Relaxed structures from a DFT study of these cases:
- an As dangling bond (backed by one As, one Ga and one In) with added Cl near the interface of Al2O3 on As-terminated In0.5Ga0.5As(001)
- an As dangling bond (backed by one As, one Ga and one In) near the interface of Al2O3 on As-terminated In0.5Ga0.5As(001)

They can include metastable forms and reference structures, such as a clean host or a free molecule. Learned potentials proposed many of the starting structures, and made any amorphous part.

A periodic cell (Al58As56ClGa24H3In24O81, charge -1, net moment 1 μB), relaxed in r2SCAN:
247
Lattice="11.849 0 0 0 11.7451 0 -0.5169 -0.4714 31.2563" pbc="T T T"
As 0.917 0.726 0.232
As 7.956 2.086 0.192
As 4.161 4.73 0.212
As 8.124 7.759 0.253
As 10.66 4.863 0.414
H 5.266 5.759 0.396
As 0.687 6.52 0.495
As 3.463 9.357 0.647
As 9.61 9.723 0.622
In 5.799 8.738 1.549
In 11.812 2.771 1.553
Ga 2.652 11.481 1.608
Ga 8.53 0.028 1.722
In 5.747 2.952 1.656
Ga 2.637 5.736 1.9
Ga 9.016 5.963 1.867
In 11.707 8.634 1.868
As 4.119 1.328 3.001
As 10.085 1.407 3.1
As 7.396 4.432 3.106
As 4.195 7.21 3.186
As 7.261 10.199 3.197
As 1.429 4.132 3.29
As 1.399 10.15 3.311
As 10.148 7.321 3.511
In 5.663 -0.06 4.632
Ga 8.697 2.852 4.572
Ga 2.859 2.745 4.667
In 5.724 5.732 4.69
Ga 2.816 8.657 4.679
In 11.588 11.644 4.664
In 11.729 5.665 4.765
Ga 8.657 8.78 4.761
As 1.426 1.323 6.118
As 7.327 1.384 6.074
As 4.136 10.175 6.141
As 4.174 4.223 6.163
As 10.033 4.252 6.152
As 1.46 7.202 6.167
As 7.293 7.253 6.155
As 10.041 10.206 6.202
Ga 8.67 -0.063 7.601
In 5.769 2.791 7.645
In 11.684 2.805 7.601
Ga 2.801 5.721 7.604
Ga 8.683 5.778 7.593
In 5.726 8.723 7.648
In 11.669 8.678 7.612
Ga 2.763 11.614 7.612
As 4.143 1.325 9.092
As 10.063 1.354 9.063
As 1.414 4.295 9.076
As 7.334 4.319 9.082
As 4.134 7.199 9.068
As 10.045 7.228 9.08
As 1.409 10.159 9.084
As 7.337 10.209 9.09
In 11.65 -0.117 10.549
Ga 2.784 2.823 10.533
Ga 8.72 2.845 10.506
Ga 2.766 8.656 10.526
In 5.744 -0.112 10.606
In 11.633 5.742 10.552
In 5.711 5.755 10.575
Ga 8.698 8.734 10.56
As 1.387 1.393 11.986
As 7.355 1.436 12.004
As 10.071 4.231 12.024
As 1.357 7.242 11.995
As 7.302 7.256 12
As 4.171 10.072 11.991
As 4.134 4.259 12.052
As 10.082 10.183 12.052
Ga 2.773 -0.153 13.319
Ga 2.693 5.745 13.433
Ga 8.665 5.74 13.387
Ga 8.74 0.004 13.462
In -0.176 2.808 13.576
In 5.799 2.86 13.576
In -0.188 8.695 13.568
In 5.743 8.663 13.602
As 4.132 1.239 14.794
As 9.972 7.141 14.869
As 4.002 7.158 14.934
As 1.481 10.246 14.89
As 7.414 10.284 14.882
As 1.352 4.37 15.019
As 7.33 4.455 15.037
As 10.104 1.362 15.104
Ga 2.815 2.767 16.21
Ga 8.82 8.801 16.308
In 5.627 -0.22 16.383
Ga 2.688 8.687 16.411
Ga 8.73 2.992 16.465
In -0.21 5.957 16.523
In 5.523 5.76 16.558
In -0.189 11.448 16.557
As 6.61 7.98 17.528
H 8.397 0.376 17.685
As 1.688 1.211 17.72
As 7.292 1.418 17.695
As 4.563 3.554 17.684
As 0.871 7.852 17.918
As 10.696 9.387 17.933
As 4.693 9.579 17.901
As 10.048 4.513 18.177
Al 3.021 3.919 19.424
O 9.49 11.436 19.64
Al -0.145 3.679 19.817
O 1.417 4.601 19.752
O 6.907 5.842 19.808
O -0.039 1.837 19.935
Al 6.931 7.776 19.931
Al 8.675 5.652 19.952
Al 7.4 1.72 20.122
Cl 1.454 10.488 20.055
O 6.891 9.537 20.201
O 4.39 0.32 20.344
Al 1.564 1.014 20.345
Al 10.276 1.012 20.344
O 9.068 2.317 20.429
O 8.775 7.43 20.415
O 3.85 5.165 20.462
Al 8.245 10.616 20.479
Al 5.514 10.743 20.506
O 2.757 2.483 20.682
O 6.055 2.75 20.72
O 7.024 0.128 20.83
Al 4.474 1.911 20.857
Al 5.495 5.689 20.854
Al 2.135 5.869 20.997
O 5.463 7.449 21.109
O 2.61 7.542 21.396
O 11.2 3.761 21.529
O 8.808 4.844 21.546
O 0.424 6.251 21.696
Al 9.784 8.218 21.723
O 11.475 8.831 21.873
O 9.051 9.855 21.871
Al 9.412 3.197 22.001
Al 4.131 8.276 22.004
O 4.704 10.002 21.986
O 1.037 0.538 22.065
O 10.355 0.699 22.117
Al 0.688 10.468 22.319
O 6.294 5.065 22.373
Al 1.024 7.814 22.391
Al 6.227 3.27 22.488
O 2.252 4.902 22.504
O 7.832 2.463 22.634
O 4.437 2.64 22.555
Al 0.389 4.722 22.681
Al 2.798 3.309 22.832
Al 8.002 5.727 22.865
Al -0.152 1.661 23.033
O 9.138 7.115 23.01
O 1.9 9.42 23.025
Al 9.738 10.987 23.028
O 1.126 2.932 23.312
Al 4.795 10.954 23.549
O 10.244 2.809 23.611
O 4.078 7.702 23.723
O 11.314 10.668 23.739
O 5.916 0.729 23.75
O 8.475 -0.09 24.023
Al 7.525 1.403 24.015
O 3.556 0.521 24.119
O 1.19 7.362 24.127
O 6.153 3.18 24.337
O 8.428 4.708 24.303
O -0.353 5.116 24.312
O 6.113 9.947 24.332
Al 4.676 1.93 24.454
O 7.026 6.705 24.459
Al 2.543 8.595 24.551
O 0.275 1.219 24.721
O 3.22 3.246 24.663
Al 8.746 7.515 24.725
O 8.964 9.208 24.68
Al 10.064 4.123 24.807
Al 5.294 7.106 24.836
O 3.757 9.967 24.83
Al 7.712 10.313 24.932
Al 6.721 4.767 25.052
Al 1.534 2.379 25.22
Al -0.099 -0.354 25.279
O 5.017 5.415 25.301
Al 0.755 6.132 25.314
Al 3.011 -0.306 25.659
O 7.921 1.636 25.788
Al 3.551 4.577 25.846
O 1.357 10.669 25.9
O 2.392 5.833 25.954
O 9.575 6.806 26.041
Al 5.298 9.828 25.964
O 2.466 1.268 26.316
O 4.956 1.97 26.271
O 0.924 3.559 26.312
O 5.294 8.072 26.325
O 2.274 8.4 26.33
O 10.443 0.114 26.423
O 9.902 3.397 26.414
Al 9.526 1.645 26.595
O 7.059 10.239 26.573
Al 6.582 2.396 26.679
O 6.868 4.155 26.702
O 0.288 6.717 26.942
O 4.397 11.077 26.879
O 11.144 9.239 27.232
Al 10.56 7.541 27.267
Al 1.146 9.514 27.325
Al 3.512 1.998 27.548
O 3.484 3.815 27.482
Al 2.138 6.949 27.472
Al 10.664 10.837 27.917
Al 1.098 3.601 28.028
Al 5.197 7.604 28.055
Al 9.699 3.705 28.248
O 3.831 6.497 28.241
Al 7.704 10.001 28.203
Al 6.771 4.853 28.315
O 8.439 8.45 28.337
O 9.383 1.927 28.362
O 6.91 2.03 28.352
O 6.595 6.586 28.436
O 0.493 11.089 28.373
O 9.063 11.122 28.605
Al 4.767 11.191 28.638
O 1.867 2.093 28.673
O 11.341 4.091 28.707
O 8.477 4.905 28.748
O 1.682 5.257 28.726
O 1.776 8.422 28.667
O 4.709 9.136 28.807
O 4.478 1.309 28.905
O 10.348 6.763 28.876
Al 3.616 4.868 28.98
O 6.573 11.155 28.994
Al 7.999 0.801 29.138
Al 8.451 6.85 29.087
O 5.44 4.09 29.187
O 2.995 11.021 29.209
Al -0.08 5.725 29.341
Al 1.562 0.421 29.357
Al 5.706 2.346 29.643
Al 3.058 9.258 29.588
H 9.502 9.461 30.444

A periodic cell (Al58As56ClGa24H3In24O81, net moment 2 μB), relaxed in r2SCAN:
247
Lattice="11.849 0 0 0 11.7451 0 -0.5169 -0.4714 31.2563" pbc="T T T"
As 0.915 0.734 0.246
As 7.96 2.076 0.169
As 4.162 4.708 0.186
As 8.163 7.769 0.247
As 10.657 4.858 0.339
As 0.675 6.525 0.292
H 5.244 5.761 0.372
As 9.634 9.742 0.605
As 3.968 9.918 0.686
In 11.799 2.808 1.54
In 5.768 2.982 1.629
Ga 8.55 0.046 1.708
In 5.987 8.658 1.692
Ga 2.559 5.729 1.774
Ga 9.072 5.951 1.85
In 11.736 8.579 1.781
Ga 2.61 11.676 1.761
As 4.16 1.417 3.064
As 10.09 1.437 3.083
As 7.413 4.46 3.074
As 4.113 7.245 3.078
As 1.422 4.173 3.265
As 1.396 10.125 3.259
As 7.339 10.247 3.257
As 10.179 7.345 3.482
Ga 8.706 2.882 4.568
In 5.732 5.797 4.614
In 11.606 11.668 4.628
In 5.679 -0.037 4.661
Ga 2.866 2.828 4.683
Ga 2.822 8.695 4.672
In 11.736 5.695 4.761
Ga 8.721 8.807 4.784
As 1.44 1.352 6.087
As 7.346 1.42 6.073
As 4.197 4.307 6.136
As 10.042 4.276 6.141
As 7.301 7.284 6.12
As 4.143 10.191 6.135
As 1.475 7.231 6.152
As 10.091 10.241 6.207
Ga 2.769 -0.099 7.603
Ga 8.693 -0.035 7.599
In 5.779 2.842 7.627
In 11.693 2.82 7.591
Ga 2.815 5.766 7.608
Ga 8.682 5.798 7.579
In 5.743 8.742 7.645
In 11.699 8.705 7.625
As 4.153 1.363 9.066
As 10.077 1.379 9.061
As 1.425 4.32 9.056
As 7.343 4.348 9.077
As 4.149 7.23 9.069
As 10.05 7.25 9.06
As 1.429 10.192 9.085
As 7.352 10.235 9.074
Ga 2.791 2.849 10.524
Ga 8.728 2.868 10.505
In 11.637 5.762 10.541
Ga 2.78 8.685 10.532
In 5.753 -0.081 10.589
In 11.658 -0.095 10.554
In 5.718 5.777 10.58
Ga 8.708 8.755 10.554
As 1.398 1.418 11.979
As 7.362 1.456 11.998
As 4.139 4.277 12.047
As 10.079 4.253 12.018
As 1.363 7.262 11.984
As 7.313 7.278 11.994
As 4.186 10.102 11.984
As 10.09 10.199 12.047
Ga 2.78 -0.131 13.316
Ga 2.695 5.76 13.43
Ga 8.67 5.758 13.387
Ga 8.745 0.019 13.461
In -0.171 2.827 13.574
In 5.803 2.875 13.577
In -0.184 8.707 13.568
In 5.751 8.682 13.599
As 4.135 1.256 14.797
As 4.009 7.173 14.927
As 9.976 7.153 14.87
As 1.488 10.261 14.882
As 7.419 10.296 14.882
As 1.357 4.383 15.02
As 7.332 4.471 15.035
As 10.111 1.376 15.099
Ga 2.814 2.777 16.217
Ga 8.823 8.814 16.312
In 5.629 -0.21 16.38
Ga 2.689 8.697 16.406
Ga 8.735 3.005 16.463
In -0.211 5.965 16.527
In 5.522 5.771 16.561
In -0.185 11.456 16.553
As 6.611 7.987 17.536
H 8.396 0.389 17.679
As 1.693 1.213 17.73
As 7.291 1.431 17.686
As 4.55 3.569 17.701
As 0.874 7.864 17.913
As 10.698 9.398 17.934
As 4.695 9.59 17.901
As 10.048 4.513 18.182
Al 3.001 3.926 19.441
O 9.464 11.421 19.649
Al -0.16 3.67 19.84
O 1.397 4.6 19.783
O 6.885 5.834 19.825
O -0.048 1.825 19.937
Al 8.656 5.64 19.949
Al 6.907 7.762 19.945
Al 7.385 1.711 20.112
Cl 1.442 10.467 20.066
O 6.861 9.519 20.225
Al 10.261 1.002 20.332
O 4.347 0.308 20.351
Al 1.556 1 20.352
O 9.054 2.305 20.426
O 8.758 7.417 20.416
O 3.829 5.156 20.492
Al 8.213 10.604 20.483
Al 5.474 10.725 20.496
O 2.739 2.487 20.719
O 6.042 2.74 20.721
O 6.989 0.12 20.813
Al 4.462 1.9 20.857
Al 5.473 5.677 20.873
Al 2.109 5.854 21.039
O 5.434 7.434 21.133
O 2.567 7.526 21.438
O 8.797 4.817 21.538
O 11.191 3.734 21.557
Al 9.762 8.205 21.721
O 0.398 6.223 21.761
O 11.454 8.809 21.885
O 9.03 9.843 21.874
Al 9.404 3.171 22.005
Al 4.095 8.258 22.024
O 4.663 9.985 21.987
O 1.026 0.52 22.07
O 10.343 0.701 22.11
Al 0.68 10.445 22.317
O 6.283 5.045 22.39
Al 6.217 3.246 22.492
O 2.246 4.885 22.541
Al 0.979 7.788 22.451
O 7.821 2.439 22.639
O 4.434 2.609 22.565
Al 0.381 4.691 22.734
Al 2.783 3.275 22.807
Al 7.993 5.697 22.851
Al -0.16 1.646 23.033
O 9.107 7.097 23.003
Al 9.736 10.991 23.002
O 1.867 9.392 23.062
O 1.111 2.915 23.321
Al 4.773 10.928 23.546
O 10.228 2.786 23.63
O 4.034 7.682 23.748
O 11.295 10.651 23.733
O 5.907 0.695 23.752
O 8.464 -0.131 24.013
Al 7.52 1.366 24.007
O 3.543 0.486 24.128
O 1.1 7.375 24.22
O 6.139 3.156 24.345
O 8.409 4.696 24.302
O 6.087 9.905 24.321
Al 4.665 1.9 24.446
O -0.368 5.088 24.368
O 7.006 6.682 24.496
Al 2.502 8.578 24.592
O 0.284 1.185 24.715
O 3.206 3.209 24.661
Al 8.742 7.467 24.724
O 8.945 9.158 24.733
Al 10.036 4.105 24.818
Al 5.27 7.091 24.84
O 3.735 9.935 24.853
Al 7.693 10.271 24.905
Al 6.685 4.759 25.035
Al 1.535 2.345 25.219
O 4.972 5.401 25.291
Al -0.1 11.361 25.27
Al 0.659 6.14 25.419
Al 2.998 -0.336 25.67
O 7.93 1.614 25.773
Al 3.499 4.562 25.825
O 1.344 10.628 25.919
O 2.327 5.816 25.99
O 9.663 6.777 25.998
Al 5.284 9.806 25.959
O 2.459 1.232 26.33
O 4.963 1.907 26.261
O 0.935 3.512 26.329
O 5.278 8.054 26.336
O 10.46 0.112 26.427
O 9.881 3.387 26.426
O 2.244 8.363 26.388
Al 9.529 1.636 26.587
Al 6.582 2.379 26.644
O 7.044 10.227 26.553
O 6.844 4.144 26.686
O 4.383 11.034 26.901
O 0.24 6.658 27.17
Al 10.356 7.649 27.337
O 11.147 9.248 27.266
Al 1.141 9.491 27.369
Al 3.54 1.966 27.527
O 3.525 3.779 27.451
Al 2.178 6.913 27.513
Al 10.691 10.864 27.924
Al 1.106 3.553 28.042
Al 5.202 7.581 28.056
Al 7.739 9.968 28.149
O 8.529 8.396 28.18
O 6.922 1.996 28.32
Al 9.701 3.685 28.262
Al 6.766 4.831 28.296
O 3.857 6.466 28.255
O 9.402 1.896 28.368
O 6.611 6.579 28.439
O 0.517 11.076 28.406
O 9.078 11.087 28.599
Al 4.789 11.171 28.643
O 1.894 2.07 28.694
O 11.348 4.116 28.655
O 8.459 4.873 28.746
O 1.748 5.197 28.698
O 1.793 8.394 28.741
O 4.717 9.092 28.84
O 4.496 1.279 28.9
O 10.258 6.764 28.899
Al 3.632 4.815 28.954
Al -0.045 5.831 29
O 6.599 11.099 28.982
Al 8.009 0.771 29.117
Al 8.422 6.818 29.083
O 5.452 4.064 29.182
O 3.014 10.997 29.239
Al 1.591 0.412 29.379
Al 5.73 2.32 29.616
Al 3.08 9.241 29.599
H 9.485 9.486 30.416

A periodic cell (Al58As56ClGa24H3In24O81, charge -2), relaxed in r2SCAN:
247
Lattice="11.849 0 0 0 11.7451 0 -0.5169 -0.4714 31.2563" pbc="T T T"
As 0.92 0.731 0.23
As 7.95 2.091 0.174
As 4.162 4.733 0.205
As 8.124 7.76 0.251
As 10.662 4.866 0.409
H 5.265 5.765 0.383
As 0.689 6.524 0.484
As 3.466 9.361 0.646
As 9.611 9.726 0.616
In 11.815 2.775 1.554
In 5.75 2.959 1.649
In 5.801 8.739 1.552
Ga 2.656 11.486 1.606
Ga 8.531 0.034 1.714
Ga 2.64 5.741 1.893
Ga 9.021 5.967 1.865
In 11.712 8.637 1.862
As 4.126 1.332 2.997
As 10.088 1.41 3.098
As 7.401 4.436 3.104
As 4.199 7.211 3.186
As 7.267 10.205 3.195
As 1.435 4.137 3.288
As 1.403 10.154 3.309
As 10.155 7.325 3.508
In 5.67 -0.052 4.634
Ga 8.703 2.856 4.575
Ga 2.868 2.749 4.668
In 5.733 5.737 4.694
Ga 2.822 8.662 4.681
In 11.595 11.649 4.668
In 11.736 5.671 4.768
Ga 8.665 8.784 4.763
As 1.437 1.325 6.12
As 7.334 1.39 6.077
As 4.143 10.18 6.14
As 4.184 4.223 6.164
As 10.04 4.255 6.152
As 1.468 7.207 6.168
As 7.302 7.258 6.158
As 10.05 10.208 6.204
Ga 8.681 -0.058 7.606
In 11.695 2.809 7.606
Ga 2.81 5.724 7.609
Ga 8.693 5.782 7.603
In 11.68 8.683 7.625
Ga 2.775 11.616 7.626
In 5.779 2.796 7.659
In 5.735 8.732 7.655
As 4.156 1.326 9.103
As 10.077 1.356 9.063
As 1.424 4.3 9.077
As 7.346 4.323 9.092
As 4.144 7.204 9.066
As 10.057 7.229 9.089
As 1.42 10.161 9.096
As 7.347 10.216 9.091
Ga 2.792 2.828 10.547
Ga 8.74 2.848 10.52
Ga 2.778 8.651 10.546
In 5.765 -0.105 10.628
In 11.661 -0.109 10.565
In 11.646 5.742 10.571
In 5.72 5.768 10.585
Ga 8.709 8.742 10.572
As 1.395 1.402 11.997
As 7.388 1.438 12.018
As 10.09 4.228 12.041
As 1.373 7.231 12.013
As 7.315 7.264 12.006
As 4.188 10.072 11.994
As 4.143 4.272 12.051
As 10.091 10.189 12.059
Ga 2.793 -0.149 13.328
Ga 8.679 5.746 13.4
Ga 8.774 0.015 13.507
Ga 2.7 5.726 13.476
In -0.162 2.808 13.62
In 5.815 2.872 13.568
In -0.173 8.705 13.575
In 5.76 8.671 13.623
As 4.134 1.286 14.769
As 4.017 7.162 14.949
As 9.981 7.156 14.871
As 1.47 10.268 14.88
As 7.414 10.304 14.903
As 7.337 4.463 15.041
As 1.383 4.334 15.082
As 10.158 1.343 15.166
Ga 2.784 2.662 16.339
Ga 8.844 8.832 16.321
In 5.577 -0.185 16.372
Ga 2.689 8.72 16.4
Ga 8.748 2.992 16.457
In -0.197 5.962 16.514
In 5.535 5.768 16.588
In -0.019 -0.226 16.699
As 6.618 7.999 17.531
H 8.374 0.369 17.667
As 7.283 1.425 17.671
As 4.582 3.553 17.708
As 2.118 0.869 17.824
As 0.888 7.856 17.905
As 10.721 9.403 17.936
As 4.687 9.619 17.898
As 10.045 4.529 18.17
Al 3.013 3.914 19.424
O 9.477 11.433 19.633
O 1.411 4.602 19.748
Al -0.149 3.673 19.799
O 6.903 5.836 19.812
O -0.064 1.843 19.898
Al 8.672 5.652 19.944
Al 6.923 7.772 19.931
Al 7.384 1.722 20.091
Cl 1.4 10.407 20.107
O 6.877 9.53 20.215
Al 1.546 1.016 20.281
Al 10.261 1.025 20.308
O 4.375 0.326 20.407
O 9.046 2.322 20.409
O 8.761 7.426 20.43
O 3.842 5.172 20.462
Al 8.229 10.615 20.467
Al 5.493 10.739 20.494
O 6.061 2.76 20.72
O 7.011 0.131 20.806
O 2.751 2.532 20.773
Al 4.474 1.929 20.858
Al 5.489 5.68 20.852
Al 2.129 5.869 20.996
O 5.456 7.438 21.114
O 2.596 7.542 21.408
O 11.201 3.745 21.521
O 8.815 4.835 21.538
O 0.417 6.243 21.697
Al 9.761 8.221 21.736
O 11.446 8.809 21.901
O 9.035 9.866 21.872
O 1.02 0.55 22.031
Al 9.413 3.18 21.988
Al 4.125 8.266 22.003
O 4.693 9.987 21.983
O 10.333 0.736 22.092
Al 0.686 10.472 22.299
O 6.298 5.063 22.378
Al 1.004 7.808 22.397
Al 6.237 3.266 22.49
O 2.251 4.9 22.502
O 7.836 2.455 22.641
O 4.463 2.64 22.569
Al 2.785 3.279 22.741
Al 0.39 4.713 22.675
Al 8.006 5.714 22.848
Al -0.15 1.671 23.002
O 9.109 7.117 23.021
O 1.875 9.42 23.042
Al 9.734 11.029 22.987
O 1.12 2.938 23.299
Al 4.787 10.951 23.535
O 10.241 2.811 23.608
O 4.067 7.699 23.728
O 11.296 10.688 23.713
O 5.912 0.72 23.76
O 8.472 -0.106 24.019
Al 7.521 1.392 24.014
O 3.547 0.517 24.105
O 1.183 7.353 24.133
O 6.164 3.175 24.348
O 8.425 4.713 24.297
O -0.358 5.114 24.307
O 6.103 9.936 24.323
Al 4.663 1.934 24.434
O 7.008 6.694 24.492
Al 2.531 8.593 24.547
O 3.208 3.237 24.637
O 0.276 1.223 24.697
Al 8.724 7.486 24.745
O 8.945 9.174 24.74
Al 10.059 4.125 24.796
Al 5.275 7.1 24.844
O 3.747 9.967 24.825
Al 7.703 10.297 24.924
Al 6.714 4.778 25.043
Al 1.535 2.388 25.186
Al -0.106 -0.346 25.253
O 5.001 5.406 25.298
Al 0.752 6.118 25.312
Al 2.997 -0.304 25.643
O 7.921 1.63 25.783
Al 3.533 4.562 25.821
O 1.341 10.671 25.892
O 2.391 5.834 25.956
Al 5.284 9.83 25.953
O 9.57 6.771 26.052
O 2.453 1.27 26.301
O 4.944 1.97 26.259
O 0.926 3.564 26.293
O 5.276 8.075 26.328
O 2.265 8.404 26.328
O 10.445 0.119 26.41
O 9.898 3.399 26.405
Al 9.524 1.647 26.583
Al 6.573 2.405 26.649
O 7.036 10.252 26.566
O 6.867 4.163 26.694
O 0.287 6.707 26.945
O 4.379 11.077 26.874
O 11.136 9.232 27.228
Al 10.559 7.532 27.258
Al 1.137 9.516 27.317
Al 3.506 1.994 27.528
O 3.472 3.812 27.469
Al 2.136 6.952 27.465
Al 10.655 10.835 27.898
Al 1.094 3.6 28.009
Al 5.189 7.607 28.056
Al 9.693 3.709 28.233
O 3.824 6.501 28.245
Al 7.689 10.006 28.189
O 6.9 2.032 28.327
Al 6.765 4.854 28.306
O 8.418 8.455 28.337
O 9.377 1.93 28.353
O 6.586 6.586 28.437
O 0.481 11.086 28.37
O 9.053 11.125 28.584
Al 4.756 11.193 28.629
O 1.854 2.09 28.66
O 11.336 4.094 28.69
O 8.471 4.907 28.745
O 1.68 5.25 28.722
O 1.768 8.424 28.664
O 4.701 9.14 28.809
O 4.467 1.311 28.894
O 10.342 6.768 28.874
Al 3.609 4.865 28.966
O 6.563 11.16 28.988
Al 7.991 0.807 29.116
Al 8.444 6.853 29.08
O 5.433 4.09 29.175
O 2.985 11.023 29.207
Al 1.552 0.422 29.347
Al -0.082 5.727 29.324
Al 5.701 2.345 29.621
Al 3.049 9.261 29.585
H 9.501 9.461 30.437

A periodic cell (Al58As56ClGa24H3In24O81, charge -1, net moment 1 μB), relaxed in r2SCAN:
247
Lattice="11.849 0 0 0 11.7451 0 -0.5169 -0.4714 31.2563" pbc="T T T"
As 4.053 4.736 0.148
As 0.968 0.675 0.252
As 8.17 7.66 0.275
As 8.422 1.831 0.386
As 10.651 4.734 0.397
H 5.256 5.631 0.391
As 0.649 6.427 0.484
As 3.543 9.349 0.636
As 9.697 9.582 0.647
In 5.947 2.729 1.309
In 5.867 8.677 1.538
In 11.8 2.67 1.584
Ga 2.742 11.466 1.616
Ga 8.739 11.613 1.8
Ga 2.636 5.707 1.868
Ga 9.032 5.832 1.873
In 11.768 8.533 1.888
As 4.254 1.312 2.914
As 7.396 4.26 3.003
As 10.214 1.282 3.234
As 4.241 7.147 3.154
As 7.342 10.105 3.213
As 1.47 4.068 3.262
As 1.473 10.079 3.288
As 10.185 7.207 3.499
Ga 8.739 2.768 4.543
Ga 2.955 2.686 4.59
In 5.787 5.618 4.593
Ga 2.884 8.594 4.649
In 5.719 11.63 4.574
In 11.721 11.534 4.74
In -0.072 5.576 4.754
Ga 8.708 8.672 4.754
As 1.549 1.265 6.112
As 7.373 1.304 6.054
As 4.234 4.162 6.122
As 10.064 4.175 6.135
As 1.512 7.137 6.13
As 7.328 7.137 6.117
As 4.201 10.118 6.108
As 10.096 10.102 6.2
In -0.113 2.719 7.539
Ga 2.85 5.656 7.549
In 5.818 2.722 7.601
Ga 8.722 5.697 7.567
In -0.123 8.588 7.593
In 5.775 8.638 7.585
Ga 2.85 11.545 7.601
Ga 8.723 11.602 7.562
As 10.111 1.284 9.025
As 1.454 4.229 9.016
As 4.175 7.134 9.027
As 7.379 10.126 9.041
As 4.208 1.266 9.082
As 7.373 4.241 9.065
As 10.087 7.148 9.058
As 1.466 10.081 9.06
Ga 2.821 2.775 10.467
Ga 8.766 2.769 10.473
In 11.665 5.645 10.502
In 5.738 5.688 10.527
Ga 2.813 8.574 10.497
Ga 8.735 8.661 10.503
In -0.151 11.56 10.494
In 5.815 11.564 10.562
As 1.413 1.366 11.917
As 4.221 10.015 11.942
As 7.408 1.368 11.987
As 4.154 4.197 12.011
As 10.107 4.158 12.01
As 1.397 7.123 11.96
As 7.343 7.182 11.952
As 10.104 10.129 11.995
Ga 2.837 -0.153 13.203
Ga 8.676 5.658 13.348
Ga 8.798 -0.056 13.439
Ga 2.697 5.619 13.427
In -0.166 8.614 13.441
In 5.824 2.807 13.515
In 5.798 8.603 13.53
In -0.141 2.737 13.556
As 4.157 1.22 14.744
As 1.44 10.28 14.69
As 4.053 7.065 14.847
As 9.976 7.097 14.816
As 7.439 10.242 14.842
As 7.327 4.394 15.026
As 10.135 1.316 15.119
As 1.412 4.187 15.101
Ga 2.918 8.887 16.056
In 5.646 -0.236 16.313
Ga 8.763 8.725 16.265
Ga 2.801 2.465 16.391
Ga 8.683 2.893 16.444
In 11.472 5.65 16.416
In -0.055 -0.247 16.556
In 5.514 5.69 16.56
As 0.722 7.958 17.124
As 6.574 7.954 17.49
H 8.424 0.3 17.739
As 4.542 3.497 17.743
As 2.131 0.527 17.778
As 7.31 1.33 17.758
As 10.685 9.404 17.801
As 4.636 9.578 17.766
As 9.949 4.483 18.25
Cl 1.719 7.723 19.138
Al 2.978 3.955 19.427
O 9.62 -0.283 19.731
O 1.36 4.619 19.732
O 6.855 5.916 19.823
O -0.026 1.935 19.943
Al -0.194 3.72 19.855
Al 6.896 7.856 19.902
Al 8.611 5.724 19.982
Al 1.557 1.04 20.072
Al 7.441 1.742 20.192
O 6.917 9.632 20.177
O 4.54 0.348 20.321
O 8.762 7.502 20.397
Al 10.383 1.032 20.494
O 9.112 2.32 20.515
O 3.786 5.194 20.507
Al 8.332 10.662 20.518
O 2.734 2.476 20.592
O 6.077 2.792 20.701
Al 5.645 10.841 20.695
Al 4.474 1.965 20.758
Al 5.435 5.768 20.865
O 7.146 0.17 20.979
Al 2.066 5.912 20.953
O 5.442 7.536 21.094
O 1.135 -0.118 21.299
O 11.116 3.857 21.579
O 8.714 4.964 21.608
O 0.334 6.422 21.61
O 2.662 7.479 21.606
Al 9.844 8.245 21.674
O -0.322 8.905 21.89
O 9.112 9.873 21.892
Al 9.308 3.32 22.012
Al 4.163 8.313 22.086
O 4.735 10.044 22.055
O 10.484 0.748 22.273
O 1.957 4.785 22.433
O 6.206 5.143 22.389
Al 0.635 10.412 22.399
O 4.38 2.684 22.479
Al 6.151 3.344 22.454
Al 1.063 7.849 22.458
O 7.767 2.562 22.649
Al 0.165 4.997 22.605
Al 2.7 3.254 22.761
Al 7.891 5.908 22.934
O 9.267 7.168 22.992
O 1.897 9.414 23.098
Al 9.705 10.861 23.241
Al 11.396 1.857 23.329
O 1.225 2.458 23.301
Al 4.771 10.997 23.614
O 10.069 2.996 23.669
O 5.862 0.768 23.753
O 4.123 7.742 23.791
O 11.384 10.763 23.839
O 8.456 0.064 24.036
Al 7.433 1.514 24.049
O 3.513 0.543 24.13
O 1.215 7.282 24.141
O 7.08 7.093 24.215
O 6.092 3.159 24.302
O 11.415 5.165 24.293
O 8.283 4.858 24.397
O 6.122 10.045 24.397
Al 4.618 1.964 24.463
O 9.029 9.47 24.53
O 3.216 3.344 24.613
Al 8.787 7.744 24.62
Al 2.568 8.566 24.602
Al 5.411 7.188 24.834
Al 9.938 4.291 24.891
O 3.748 9.993 24.873
O -0.042 1.431 25.013
Al 7.699 10.488 24.995
Al 1.497 2.435 25.197
Al 6.678 4.582 25.157
O 5.143 5.48 25.316
Al 0.819 6.008 25.34
Al -0.15 -0.253 25.415
Al 2.994 -0.269 25.684
Al 3.604 4.642 25.832
O 7.821 1.648 25.874
O 2.5 5.943 25.943
O 9.534 6.996 25.963
Al 5.302 9.874 26.016
O 1.335 10.778 25.959
O 0.959 3.782 26.186
O 2.43 1.351 26.265
O 4.919 2.024 26.292
O 5.34 8.116 26.34
O 9.832 3.452 26.438
O 2.222 8.477 26.354
O 10.289 0.058 26.482
Al 9.474 1.67 26.62
O 7.087 10.288 26.623
O 6.828 4.056 26.8
Al 6.519 2.301 26.911
O 0.284 6.71 26.885
O 4.4 11.158 26.88
Al 10.59 7.553 27.222
O 11.125 9.259 27.257
Al 1.116 9.587 27.368
Al 3.442 2.068 27.545
O 3.423 3.884 27.467
Al 2.124 7.01 27.483
Al 1.101 3.713 27.946
Al 10.586 10.824 27.99
Al 5.203 7.644 28.069
O 3.814 6.575 28.243
Al 9.673 3.721 28.311
Al 7.648 10.051 28.295
O 9.326 1.956 28.373
Al 6.739 4.86 28.373
O 6.578 6.594 28.427
O 8.345 8.494 28.415
O 0.421 11.147 28.379
O 6.839 2.074 28.613
O 1.782 2.151 28.59
O 11.339 4.136 28.643
O 1.647 5.358 28.672
O 1.734 8.464 28.684
O 9.02 11.13 28.715
Al 4.715 11.251 28.653
O 8.453 4.932 28.768
O 10.326 6.785 28.82
O 4.685 9.193 28.771
O 4.389 1.363 28.886
Al 3.577 4.96 28.999
O 6.504 11.212 29.038
Al 8.425 6.877 29.102
O 5.349 4.166 29.179
O 2.932 11.046 29.162
Al 7.994 0.819 29.295
Al -0.106 5.757 29.339
Al 1.512 0.476 29.355
Al 3.041 9.287 29.588
Al 5.488 2.446 29.789
H 9.563 9.372 30.472
